Relaxed point defects in SiC (P63mc)

Each is one defect in a periodic cell, named by the atoms that it adds and removes. Nearby atoms may have rearranged, and its site needn't be the most stable one. Unless it was free, the lattice is the bulk crystal's, which may come from another functional.

Pd in place of one Si atom (C54PdSi53, charge -1, atomic moments summing to 1.9 μB), relaxed in r2SCAN:
108
Lattice="9.2355 0 0 4.6178 7.9982 0 0 0 15.1064" pbc="T T T"
Si 3.079 5.328 0
Si 9.239 5.322 0
Si 7.697 7.993 0.001
Si 10.782 7.994 0.001
C 9.239 1.773 0.411
C 3.082 1.778 0.623
C 6.159 1.778 0.622
C 4.62 4.44 0.625
C 7.696 4.438 0.623
C 10.777 4.439 0.625
C 6.157 7.104 0.625
C 9.237 7.106 0.627
C 12.317 7.106 0.626
Si 3.083 1.78 2.516
Si 6.155 1.779 2.516
Pd 9.239 1.776 2.497
Si 4.615 4.447 2.518
Si 7.698 4.446 2.519
Si 10.768 4.453 2.524
Si 6.163 7.105 2.519
Si 9.238 7.107 2.522
Si 12.302 7.109 2.524
C 4.618 0.894 3.145
C 3.075 3.561 3.139
C 6.15 3.562 3.138
C 4.614 6.226 3.141
C 7.694 6.22 3.144
C 10.773 6.222 3.143
C 1.693 0.8 3.213
C 7.543 0.802 3.21
C 9.234 3.732 3.207
Si 1.546 0.889 5.041
Si 4.613 0.891 5.033
Si 7.681 0.891 5.039
Si 3.07 3.56 5.025
Si 6.154 3.561 5.024
Si 9.229 3.574 5.037
Si 4.612 6.233 5.025
Si 7.695 6.23 5.03
Si 10.766 6.23 5.027
C 3.083 0.004 5.684
C 6.139 0.004 5.683
C 9.228 0.013 5.662
C 4.61 2.678 5.656
C 7.687 2.678 5.662
C 10.767 2.677 5.661
C 6.149 5.343 5.656
C 12.306 5.343 5.656
C 9.228 5.355 5.682
Si 9.232 0.006 7.547
Si 4.613 2.671 7.546
Si 7.691 2.672 7.545
Si 10.771 2.672 7.546
Si 6.153 5.34 7.545
Si 12.309 5.339 7.546
Si 3.079 0.004 7.557
Si 6.148 0.004 7.557
Si 9.231 5.344 7.556
C 1.538 0.892 8.184
C 4.615 0.894 8.192
C 7.694 0.892 8.183
C 3.076 3.558 8.181
C 6.154 3.559 8.181
C 9.233 3.558 8.182
C 4.615 6.224 8.182
C 7.692 6.223 8.191
C 10.774 6.223 8.189
Si 1.538 0.888 10.068
Si 4.619 0.888 10.07
Si 7.698 0.887 10.067
Si 3.078 3.555 10.066
Si 6.157 3.555 10.066
Si 9.236 3.553 10.066
Si 4.617 6.221 10.067
Si 7.697 6.22 10.068
Si 10.775 6.22 10.067
C 3.083 1.773 10.69
C 6.158 1.773 10.69
C 9.237 1.774 10.693
C 4.62 4.44 10.695
C 7.7 4.442 10.691
C 10.777 4.442 10.692
C 6.162 7.104 10.691
C 9.239 7.105 10.697
C 12.314 7.104 10.693
Si 3.086 1.772 12.577
Si 6.159 1.772 12.577
Si 9.241 1.77 12.589
Si 4.622 4.437 12.585
Si 7.699 4.437 12.578
Si 10.783 4.438 12.578
Si 6.161 7.099 12.578
Si 9.24 7.103 12.587
Si 12.319 7.099 12.579
C 1.561 2.664 13.18
C 4.625 2.656 13.205
C 7.69 2.663 13.18
C 3.085 5.321 13.209
C 6.165 5.32 13.207
C 9.243 5.32 13.207
C 4.625 7.971 13.181
C 7.702 7.988 13.207
C 10.784 7.988 13.207
Si 1.548 2.663 15.082
Si 4.622 2.658 15.103
Si 7.698 2.661 15.082
Si 6.164 5.327 15.104
Si 4.622 7.984 15.083

Pd in place of one Si atom (C54PdSi53, charge +1, atomic moments summing to 0.6 μB), loosely relaxed in r2SCAN:
108
Lattice="9.2355 0 0 4.6178 7.9982 0 0 0 15.1064" pbc="T T T"
C 9.243 1.796 0.498
C 3.08 1.781 0.622
C 6.16 1.779 0.622
C 4.621 4.443 0.623
C 7.695 4.453 0.619
C 10.782 4.456 0.62
C 6.158 7.108 0.626
C 9.236 7.112 0.627
C 12.314 7.107 0.628
Si 3.096 1.807 2.494
Si 6.141 1.796 2.498
Pd 9.229 1.774 2.533
Si 4.619 4.439 2.509
Si 7.676 4.461 2.496
Si 10.794 4.472 2.5
Si 6.148 7.066 2.502
Si 9.239 7.1 2.509
Si 12.303 7.068 2.51
C 3.075 3.563 3.14
C 6.157 3.558 3.138
C 4.612 6.212 3.144
C 7.698 6.226 3.148
C 10.768 6.222 3.146
C 1.651 0.804 3.195
C 7.574 0.78 3.199
C 4.614 0.879 3.152
C 9.248 3.721 3.166
Si 4.612 0.893 5.046
Si 3.076 3.559 5.033
Si 6.153 3.558 5.032
Si 4.613 6.217 5.035
Si 7.689 6.223 5.038
Si 10.771 6.223 5.032
Si 1.535 0.885 5.082
Si 7.684 0.881 5.075
Si 9.231 3.564 5.057
C 3.078 0.001 5.67
C 9.226 -0.001 5.665
C 4.611 2.674 5.655
C 7.691 2.671 5.655
C 10.768 2.674 5.656
C 6.15 5.337 5.656
C 12.306 5.338 5.656
C 9.229 5.351 5.664
C 10.754 7.996 5.672
Si 3.076 0.002 7.565
Si 6.149 0.001 7.565
Si 9.23 -0.001 7.562
Si 4.613 2.671 7.553
Si 7.691 2.671 7.555
Si 10.771 2.672 7.557
Si 6.153 5.335 7.553
Si 9.231 5.338 7.562
Si 12.309 5.336 7.553
C 1.536 0.89 8.182
C 4.615 0.892 8.186
C 7.693 0.89 8.182
C 3.076 3.556 8.179
C 6.155 3.556 8.179
C 9.233 3.556 8.18
C 4.615 6.22 8.182
C 7.692 6.221 8.185
C 10.774 6.221 8.186
Si 1.54 0.889 10.07
Si 4.618 0.889 10.071
Si 7.696 0.888 10.069
Si 3.08 3.555 10.067
Si 6.157 3.554 10.067
Si 9.236 3.555 10.068
Si 4.618 6.219 10.069
Si 7.697 6.22 10.071
Si 10.775 6.22 10.071
C 3.081 1.775 10.694
C 6.16 1.774 10.694
C 9.238 1.775 10.692
C 4.621 4.44 10.693
C 7.699 4.44 10.692
C 10.778 4.44 10.692
C 6.159 7.107 10.693
C 9.238 7.107 10.696
C 12.318 7.107 10.694
Si 3.088 1.771 12.576
Si 6.159 1.77 12.576
Si 9.242 1.775 12.575
Si 4.624 4.439 12.575
Si 7.702 4.445 12.574
Si 10.781 4.446 12.574
Si 6.166 7.104 12.576
Si 9.24 7.107 12.58
Si 12.315 7.104 12.577
C 1.55 2.663 13.193
C 4.626 2.658 13.205
C 7.703 2.661 13.194
C 3.089 5.325 13.204
C 6.164 5.325 13.204
C 9.243 5.325 13.205
C 4.625 7.991 13.199
C 7.703 7.991 13.209
C 10.783 7.99 13.209
Si 1.572 2.693 15.08
Si 4.623 2.666 15.089
Si 7.673 2.689 15.079
Si 3.087 5.331 15.088
Si 6.157 5.33 15.087
Si 9.241 5.335 15.091
Si 4.618 7.966 15.092
Si 7.7 7.996 15.096
Si 10.778 7.994 15.096

Cu in place of one Si atom (C54CuSi53, charge -3), relaxed in r2SCAN:
108
Lattice="9.2355 0 0 4.6178 7.9982 0 0 0 15.1064" pbc="T T T"
Si 9.24 0.023 0.013
Si 7.729 2.644 0.016
Si 10.753 2.645 0.013
Si 4.622 2.651 0.016
Si 3.076 5.329 0.015
Si 6.169 5.329 0.016
Si 9.241 5.315 0.015
Si 7.695 7.995 0.016
Si 10.787 7.994 0.016
C 9.239 1.773 0.451
C 3.08 1.777 0.627
C 6.16 1.776 0.625
C 4.621 4.44 0.627
C 7.698 4.438 0.625
C 10.779 4.438 0.624
C 6.157 7.105 0.627
C 9.239 7.104 0.627
C 12.32 7.105 0.626
Si 3.045 1.755 2.537
Si 6.19 1.753 2.535
Cu 9.227 1.786 2.492
Si 4.618 4.444 2.527
Si 7.735 4.425 2.535
Si 10.736 4.425 2.536
Si 9.238 7.106 2.533
Si 6.158 7.15 2.539
Si 12.311 7.152 2.537
C 4.616 0.904 3.135
C 3.076 3.558 3.137
C 6.155 3.557 3.136
C 4.615 6.224 3.138
C 7.685 6.217 3.134
C 10.782 6.218 3.134
C 1.633 0.833 3.185
C 7.593 0.826 3.185
C 9.238 3.679 3.182
Si 1.533 0.896 4.978
Si 4.611 0.889 5.015
Si 7.689 0.894 4.979
Si 3.064 3.559 5.012
Si 6.159 3.559 5.013
Si 9.231 3.568 4.979
Si 4.612 6.239 5.012
Si 7.696 6.234 5.013
Si 10.762 6.234 5.011
C 3.076 0.01 5.679
C 6.141 0.01 5.68
C 9.227 0.013 5.657
C 4.609 2.679 5.655
C 7.689 2.678 5.655
C 10.765 2.678 5.656
C 6.148 5.345 5.655
C 12.306 5.345 5.654
C 9.226 5.352 5.68
Si 3.078 0.005 7.54
Si 6.147 0.006 7.54
Si 9.231 0.01 7.528
Si 4.613 2.671 7.536
Si 7.693 2.672 7.527
Si 10.768 2.671 7.527
Si 6.154 5.341 7.536
Si 9.23 5.345 7.539
Si 12.307 5.341 7.535
C 1.536 0.893 8.184
C 4.615 0.894 8.193
C 7.694 0.893 8.184
C 3.075 3.559 8.181
C 6.154 3.559 8.182
C 9.232 3.558 8.182
C 4.615 6.225 8.181
C 7.692 6.224 8.192
C 10.773 6.224 8.19
Si 1.537 0.889 10.067
Si 4.618 0.888 10.068
Si 7.7 0.889 10.067
Si 3.078 3.553 10.065
Si 6.159 3.553 10.065
Si 9.236 3.55 10.065
Si 4.618 6.222 10.065
Si 7.696 6.22 10.067
Si 10.776 6.22 10.066
C 3.083 1.772 10.693
C 6.158 1.771 10.693
C 9.238 1.773 10.704
C 4.62 4.439 10.697
C 7.7 4.442 10.693
C 10.777 4.442 10.693
C 6.162 7.104 10.694
C 9.238 7.105 10.698
C 12.314 7.104 10.694
Si 3.084 1.775 12.588
Si 6.163 1.775 12.588
Si 9.241 1.769 12.62
Si 4.623 4.436 12.595
Si 7.697 4.431 12.589
Si 10.785 4.431 12.589
Si 6.157 7.099 12.589
Si 9.241 7.101 12.594
Si 12.326 7.1 12.589
C 1.567 2.664 13.188
C 4.626 2.655 13.21
C 7.686 2.664 13.191
C 3.086 5.32 13.21
C 6.165 5.32 13.21
C 9.244 5.318 13.208
C 4.626 7.963 13.188
C 7.703 7.987 13.209
C 10.784 7.987 13.209

Cu in place of one Si atom (C54CuSi53, charge -1, atomic moments summing to 1.3 μB), relaxed in r2SCAN:
108
Lattice="9.2355 0 0 4.6178 7.9982 0 0 0 15.1064" pbc="T T T"
Cu 9.204 0.016 0.021
Si 4.627 2.652 -0.001
Si 7.725 2.661 -0.002
Si 10.766 2.668 0
Si 3.076 5.324 0.007
Si 6.156 5.326 0.001
Si 9.243 5.319 0.003
Si 10.799 7.982 0
C 3.081 1.777 0.623
C 6.169 1.771 0.621
C 9.258 1.898 0.638
C 4.62 4.429 0.625
C 7.694 4.442 0.625
C 10.781 4.437 0.624
C 9.234 7.105 0.629
C 6.239 7.041 0.664
C 12.233 7.013 0.662
Si 3.076 1.775 2.505
Si 6.165 1.772 2.505
Si 9.239 1.78 2.484
Si 4.619 4.441 2.506
Si 7.699 4.443 2.508
Si 10.771 4.443 2.505
Si 6.154 7.104 2.51
Si 9.235 7.105 2.515
Si 12.311 7.096 2.498
C 1.536 0.89 3.138
C 4.617 0.892 3.139
C 7.7 0.886 3.134
C 3.076 3.556 3.14
C 6.156 3.555 3.14
C 4.614 6.217 3.145
C 9.233 3.563 3.154
C 7.698 6.22 3.156
C 10.764 6.218 3.159
Si 1.534 0.896 5.02
Si 4.614 0.896 5.023
Si 7.694 0.895 5.016
Si 3.073 3.562 5.023
Si 6.154 3.561 5.024
Si 9.231 3.564 5.028
Si 4.613 6.226 5.023
Si 7.694 6.226 5.031
Si 10.766 6.225 5.03
C 3.072 0.012 5.656
C 6.151 0.012 5.655
C 9.229 0.01 5.654
C 4.611 2.677 5.655
C 7.689 2.675 5.656
C 10.768 2.677 5.656
C 6.149 5.342 5.658
C 9.228 5.343 5.667
C 12.307 5.342 5.658
Si 3.075 0.009 7.546
Si 6.154 0.01 7.545
Si 9.232 0.009 7.545
Si 4.614 2.674 7.547
Si 7.692 2.674 7.546
Si 10.771 2.674 7.547
Si 6.154 5.34 7.548
Si 9.23 5.341 7.549
Si 12.31 5.34 7.548
C 1.538 0.894 8.18
C 4.616 0.894 8.181
C 7.695 0.894 8.179
C 3.077 3.56 8.181
C 6.155 3.56 8.182
C 9.234 3.563 8.178
C 4.616 6.226 8.18
C 7.695 6.227 8.181
C 10.772 6.227 8.179
Si 1.539 0.892 10.071
Si 4.62 0.891 10.072
Si 7.7 0.893 10.07
Si 3.079 3.558 10.071
Si 6.159 3.557 10.072
Si 9.237 3.56 10.066
Si 4.62 6.225 10.071
Si 7.699 6.224 10.07
Si 10.776 6.224 10.068
C 3.083 1.777 10.695
C 6.161 1.776 10.696
C 9.24 1.787 10.684
C 4.621 4.442 10.695
C 7.701 4.445 10.694
C 10.778 4.445 10.694
C 6.165 7.107 10.688
C 9.24 7.109 10.697
C 12.314 7.107 10.688
Si 3.082 1.776 12.59
Si 6.168 1.773 12.591
Si 9.246 1.779 12.59
Si 4.622 4.442 12.591
Si 7.701 4.441 12.59
Si 10.783 4.442 12.589
Si 6.161 7.109 12.593
Si 9.243 7.107 12.593
Si 12.326 7.105 12.595
C 0.012 0.006 13.099
C 1.552 2.667 13.206
C 4.628 2.657 13.208
C 7.706 2.664 13.206
C 3.087 5.322 13.211
C 6.164 5.324 13.21
C 9.243 5.325 13.209
C 7.706 7.992 13.209
C 10.785 7.989 13.21
Si 7.685 7.997 15.102

Cu in place of one Si atom (C54CuSi53, charge +1, atomic moments summing to 1.3 μB), relaxed in r2SCAN:
108
Lattice="9.2355 0 0 4.6178 7.9982 0 0 0 15.1064" pbc="T T T"
C 9.239 1.771 0.513
C 3.081 1.777 0.618
C 6.158 1.776 0.619
C 4.62 4.44 0.624
C 7.698 4.442 0.623
C 10.776 4.444 0.624
C 6.158 7.105 0.623
C 9.236 7.108 0.625
C 12.313 7.104 0.625
Si 3.08 1.819 2.485
Si 6.159 1.811 2.487
Cu 9.227 1.786 2.501
Si 4.616 4.446 2.508
Si 7.68 4.439 2.497
Si 10.783 4.454 2.505
Si 6.139 7.084 2.494
Si 9.239 7.103 2.503
Si 12.31 7.09 2.503
C 3.078 3.566 3.145
C 6.153 3.562 3.144
C 4.612 6.219 3.146
C 7.702 6.225 3.148
C 10.77 6.225 3.145
C 1.622 0.833 3.195
C 7.62 0.824 3.192
C 4.618 0.881 3.153
C 9.245 3.661 3.186
Si 4.614 0.901 5.047
Si 3.075 3.563 5.037
Si 6.154 3.562 5.037
Si 4.613 6.225 5.037
Si 7.688 6.225 5.039
Si 10.771 6.227 5.032
Si 1.527 0.901 5.069
Si 7.697 0.9 5.063
Si 9.23 3.557 5.054
C 3.078 0.005 5.664
C 6.143 0.005 5.665
C 9.228 0.005 5.668
C 4.611 2.68 5.657
C 7.688 2.677 5.663
C 10.77 2.679 5.664
C 6.149 5.341 5.658
C 9.229 5.35 5.662
C 12.306 5.342 5.658
Si 3.076 0.004 7.563
Si 6.153 0.004 7.563
Si 9.231 0.001 7.564
Si 4.614 2.673 7.555
Si 7.691 2.673 7.559
Si 10.773 2.674 7.56
Si 6.152 5.337 7.555
Si 9.232 5.338 7.56
Si 12.31 5.338 7.555
C 1.538 0.892 8.182
C 4.616 0.893 8.182
C 7.694 0.891 8.183
C 3.077 3.558 8.182
C 6.155 3.558 8.182
C 9.234 3.558 8.181
C 4.616 6.221 8.183
C 7.694 6.222 8.182
C 10.773 6.222 8.183
Si 1.539 0.887 10.071
Si 4.619 0.888 10.071
Si 7.697 0.887 10.071
Si 3.08 3.555 10.07
Si 6.158 3.554 10.07
Si 9.236 3.554 10.069
Si 4.618 6.219 10.071
Si 7.696 6.22 10.07
Si 10.775 6.22 10.071
C 3.081 1.773 10.692
C 6.16 1.773 10.694
C 9.238 1.774 10.692
C 4.621 4.439 10.694
C 7.7 4.439 10.694
C 10.776 4.44 10.692
C 6.16 7.105 10.693
C 9.238 7.105 10.694
C 12.316 7.105 10.693
Si 3.086 1.769 12.576
Si 6.16 1.768 12.577
Si 9.241 1.769 12.577
Si 4.623 4.437 12.577
Si 7.701 4.44 12.577
Si 10.78 4.441 12.576
Si 6.164 7.1 12.576
Si 9.24 7.104 12.58
Si 12.316 7.1 12.577
C 1.548 2.659 13.194
C 4.625 2.656 13.203
C 7.702 2.657 13.197
C 3.086 5.321 13.207
C 6.164 5.321 13.206
C 9.243 5.322 13.205
C 4.624 7.983 13.196
C 7.702 7.988 13.206
C 10.782 7.987 13.207
Si 1.556 2.677 15.086
Si 4.622 2.665 15.086
Si 7.686 2.672 15.086
Si 3.082 5.326 15.091
Si 6.16 5.325 15.09
Si 9.24 5.329 15.091
Si 4.617 7.972 15.088
Si 7.7 7.991 15.093
Si 10.778 7.99 15.093

Cu in place of one Si atom (C54CuSi53, charge +3), relaxed in r2SCAN:
108
Lattice="9.2355 0 0 4.6178 7.9982 0 0 0 15.1064" pbc="T T T"
Si 1.566 2.695 0
Si 7.666 2.692 0.003
Si 4.614 7.969 0.016
C 3.079 1.78 0.63
C 6.152 1.779 0.63
C 9.233 1.798 0.558
C 4.619 4.444 0.635
C 7.694 4.457 0.629
C 10.779 4.456 0.631
C 6.159 7.11 0.635
C 9.235 7.113 0.636
C 12.311 7.106 0.637
Si 3.078 1.821 2.495
Si 6.15 1.813 2.495
Cu 9.211 1.788 2.544
Si 4.615 4.444 2.519
Si 7.668 4.445 2.498
Si 10.792 4.46 2.507
Si 6.133 7.079 2.505
Si 9.237 7.103 2.511
Si 12.311 7.08 2.513
C 1.619 0.829 3.199
C 7.611 0.816 3.182
C 4.612 0.878 3.162
C 3.075 3.565 3.151
C 6.152 3.562 3.15
C 9.243 3.666 3.157
C 4.61 6.216 3.155
C 7.7 6.229 3.158
C 10.766 6.225 3.155
Si 3.072 3.563 5.042
Si 6.147 3.56 5.041
Si 4.608 6.22 5.043
Si 7.679 6.222 5.043
Si 10.772 6.223 5.036
Si 1.52 0.896 5.083
Si 4.609 0.903 5.051
Si 7.699 0.896 5.071
Si 9.226 3.538 5.056
C 3.076 0.001 5.67
C 6.138 0 5.666
C 4.609 2.677 5.662
C 7.685 2.673 5.661
C 10.768 2.675 5.667
C 6.146 5.337 5.664
C 9.226 5.346 5.655
C 12.304 5.339 5.667
C 13.841 7.997 5.674
Si 3.076 -0.001 7.57
Si 4.615 2.671 7.558
Si 7.691 2.668 7.56
Si 10.775 2.669 7.565
Si 3.078 5.331 7.561
Si 6.152 5.33 7.558
Si 9.235 5.327 7.565
Si 4.614 7.992 7.569
Si 10.774 7.997 7.569
C 1.535 0.891 8.19
C 4.615 0.893 8.186
C 7.694 0.891 8.19
C 3.077 3.556 8.188
C 6.155 3.555 8.187
C 9.231 3.553 8.188
C 4.616 6.22 8.19
C 7.692 6.22 8.185
C 10.773 6.22 8.188
Si 1.548 0.882 10.075
Si 4.626 0.881 10.074
Si 7.701 0.881 10.075
Si 3.088 3.55 10.071
Si 6.162 3.55 10.071
Si 9.244 3.551 10.073
Si 4.625 6.212 10.073
Si 7.706 6.215 10.074
Si 10.782 6.215 10.077
C 3.084 1.776 10.702
C 6.164 1.777 10.708
C 9.24 1.775 10.702
C 4.623 4.439 10.703
C 7.701 4.438 10.706
C 10.781 4.438 10.703
C 6.161 7.107 10.703
C 9.242 7.106 10.703
C 12.322 7.107 10.706
Si 3.099 1.762 12.583
Si 6.168 1.76 12.587
Si 9.253 1.769 12.583
Si 4.634 4.432 12.58
Si 7.716 4.442 12.585
Si 10.792 4.442 12.584
Si 6.181 7.099 12.586
Si 9.252 7.101 12.584
Si 12.324 7.098 12.588
C 1.552 2.658 13.209
C 4.631 2.657 13.215
C 7.712 2.658 13.219
C 3.094 5.323 13.216
C 6.169 5.325 13.216
C 9.25 5.327 13.217
C 4.631 7.996 13.219
C 7.711 7.988 13.221
C 10.786 7.988 13.221
Si 4.617 2.672 15.095
Si 3.086 5.332 15.095
Si 6.152 5.334 15.095
Si 9.239 5.34 15.1
Si 7.699 7.997 15.104
Si 10.774 7.994 15.104

Cu in place of one Si atom (C54CuSi53, charge -2, atomic moments summing to 0.7 μB), relaxed in r2SCAN:
108
Lattice="9.2355 0 0 4.6178 7.9982 0 0 0 15.1064" pbc="T T T"
Si 7.742 2.651 0.007
Si 10.752 2.657 0.009
Si 6.157 5.343 0.007
Si 9.245 5.319 0.011
Si 12.315 5.342 0.007
Si 7.675 7.989 0.002
Si 10.813 7.974 0.002
C 3.084 1.777 0.623
C 6.171 1.77 0.622
C 4.621 4.431 0.624
C 7.693 4.441 0.625
C 10.787 4.437 0.621
C 9.237 7.109 0.628
C 9.261 1.898 0.672
C 6.238 7.047 0.686
C 12.24 7.021 0.676
Si 3.074 1.776 2.503
Si 6.169 1.773 2.502
Si 9.243 1.786 2.481
Si 4.619 4.45 2.503
Si 7.704 4.449 2.509
Si 10.769 4.45 2.503
Si 6.155 7.11 2.503
Si 9.237 7.103 2.514
Si 12.317 7.103 2.491
C 1.54 0.894 3.148
C 4.618 0.894 3.138
C 7.7 0.891 3.142
C 3.077 3.56 3.137
C 6.156 3.558 3.138
C 9.233 3.567 3.165
C 4.617 6.221 3.152
C 7.7 6.225 3.165
C 10.767 6.224 3.165
Si 1.534 0.9 5.019
Si 4.614 0.897 5.018
Si 7.694 0.898 5.015
Si 3.071 3.565 5.017
Si 6.155 3.564 5.018
Si 9.231 3.571 5.026
Si 4.612 6.228 5.023
Si 7.698 6.227 5.03
Si 10.764 6.227 5.029
C 3.073 0.014 5.657
C 6.15 0.014 5.656
C 9.229 0.012 5.657
C 4.61 2.68 5.652
C 7.688 2.68 5.656
C 10.768 2.681 5.658
C 6.151 5.343 5.659
C 9.228 5.345 5.673
C 12.305 5.343 5.66
Si 3.073 0.009 7.546
Si 6.154 0.009 7.545
Si 9.231 0.009 7.546
Si 4.613 2.674 7.543
Si 7.692 2.673 7.545
Si 10.77 2.674 7.546
Si 6.153 5.341 7.548
Si 9.231 5.341 7.548
Si 12.309 5.342 7.548
C 1.538 0.895 8.178
C 4.616 0.894 8.18
C 7.693 0.895 8.177
C 3.077 3.56 8.181
C 6.154 3.559 8.18
C 9.232 3.564 8.174
C 4.615 6.225 8.179
C 7.697 6.225 8.177
C 10.768 6.226 8.176
Si 1.534 0.888 10.073
Si 4.619 0.887 10.074
Si 7.702 0.887 10.072
Si 3.077 3.557 10.074
Si 6.159 3.556 10.074
Si 9.235 3.557 10.064
Si 4.617 6.227 10.074
Si 7.698 6.221 10.068
Si 10.774 6.221 10.066
C 3.081 1.774 10.693
C 6.16 1.774 10.694
C 9.238 1.793 10.671
C 4.621 4.44 10.694
C 7.7 4.442 10.694
C 10.775 4.442 10.691
C 6.172 7.1 10.676
C 9.237 7.106 10.696
C 12.301 7.098 10.674
Si 9.243 1.742 12.586
Si 3.074 1.77 12.596
Si 6.173 1.767 12.597
Si 4.621 4.445 12.596
Si 7.7 4.437 12.597
Si 10.783 4.435 12.593
Si 6.131 7.118 12.587
Si 9.24 7.104 12.598
Si 12.348 7.114 12.586
C 4.621 7.991 13.07
C 1.544 2.658 13.206
C 4.628 2.654 13.203
C 7.71 2.657 13.207
C 3.084 5.322 13.207
C 6.164 5.325 13.21
C 9.244 5.321 13.214
C 7.699 7.986 13.208
C 10.786 7.983 13.207
Cu 9.225 0.012 15.103
Si 4.629 2.653 15.103

Cu in place of one Si atom (C54CuSi53, atomic moments summing to 1.9 μB), relaxed in r2SCAN:
108
Lattice="9.2355 0 0 4.6178 7.9982 0 0 0 15.1064" pbc="T T T"
C 3.079 1.775 0.623
C 6.152 1.776 0.623
C 4.616 4.439 0.623
C 7.7 4.436 0.628
C 10.774 4.437 0.628
C 9.238 7.1 0.629
C 9.235 1.876 0.663
C 6.252 7.049 0.665
C 12.222 7.051 0.663
Si 3.075 1.776 2.512
Si 6.154 1.776 2.512
Si 9.232 1.771 2.523
Si 4.615 4.443 2.511
Si 7.694 4.441 2.516
Si 10.772 4.441 2.512
Si 6.156 7.107 2.525
Si 9.234 7.107 2.518
Si 12.312 7.11 2.524
C 1.536 0.89 3.144
C 4.613 0.891 3.14
C 7.69 0.89 3.144
C 3.074 3.556 3.14
C 6.152 3.556 3.14
C 9.231 3.561 3.149
C 4.614 6.222 3.143
C 7.698 6.218 3.152
C 10.765 6.218 3.151
Si 1.533 0.893 5.03
Si 4.61 0.893 5.029
Si 7.688 0.894 5.03
Si 3.072 3.559 5.028
Si 6.15 3.559 5.028
Si 9.229 3.559 5.034
Si 4.611 6.225 5.03
Si 7.691 6.223 5.035
Si 10.768 6.223 5.035
C 3.069 0.008 5.655
C 6.147 0.008 5.655
C 9.226 0.008 5.654
C 4.608 2.674 5.654
C 7.686 2.674 5.655
C 10.766 2.674 5.656
C 6.147 5.34 5.655
C 9.227 5.338 5.659
C 12.305 5.34 5.656
Si 3.072 0.004 7.546
Si 6.15 0.004 7.546
Si 9.229 0.004 7.546
Si 4.611 2.67 7.546
Si 7.689 2.67 7.547
Si 10.769 2.67 7.547
Si 6.151 5.336 7.547
Si 9.229 5.336 7.548
Si 12.308 5.335 7.547
C 1.535 0.889 8.177
C 4.613 0.889 8.178
C 7.691 0.89 8.176
C 3.074 3.556 8.179
C 6.152 3.556 8.178
C 9.231 3.556 8.176
C 4.614 6.221 8.177
C 7.693 6.221 8.177
C 10.77 6.221 8.177
Si 1.538 0.886 10.064
Si 4.616 0.885 10.065
Si 7.693 0.886 10.063
Si 3.076 3.552 10.065
Si 6.155 3.552 10.065
Si 9.234 3.555 10.062
Si 4.616 6.217 10.064
Si 7.697 6.215 10.062
Si 10.77 6.215 10.062
C 3.079 1.771 10.691
C 6.157 1.771 10.691
C 9.235 1.775 10.683
C 4.618 4.437 10.691
C 7.697 4.437 10.692
C 10.774 4.437 10.693
C 6.162 7.101 10.683
C 9.236 7.102 10.691
C 12.31 7.101 10.683
Si 3.079 1.77 12.578
Si 6.158 1.77 12.577
Si 9.238 1.78 12.579
Si 4.618 4.435 12.578
Si 7.699 4.434 12.58
Si 10.777 4.434 12.581
Si 6.17 7.093 12.576
Si 9.238 7.1 12.58
Si 12.306 7.093 12.578
C 4.623 7.984 13.092
C 1.544 2.655 13.207
C 4.622 2.654 13.205
C 7.699 2.654 13.204
C 3.081 5.317 13.206
C 6.162 5.316 13.204
C 9.24 5.319 13.206
C 7.704 7.988 13.202
C 10.777 7.987 13.203
Si 3.084 0.005 15.088
Si 6.158 0.006 15.089
Si 1.543 2.662 15.099
Si 4.617 2.661 15.098
Si 7.69 2.654 15.093
Si 3.076 5.319 15.098
Si 6.155 5.314 15.092
Si 9.24 5.319 15.099
Cu 4.624 7.988 15.101
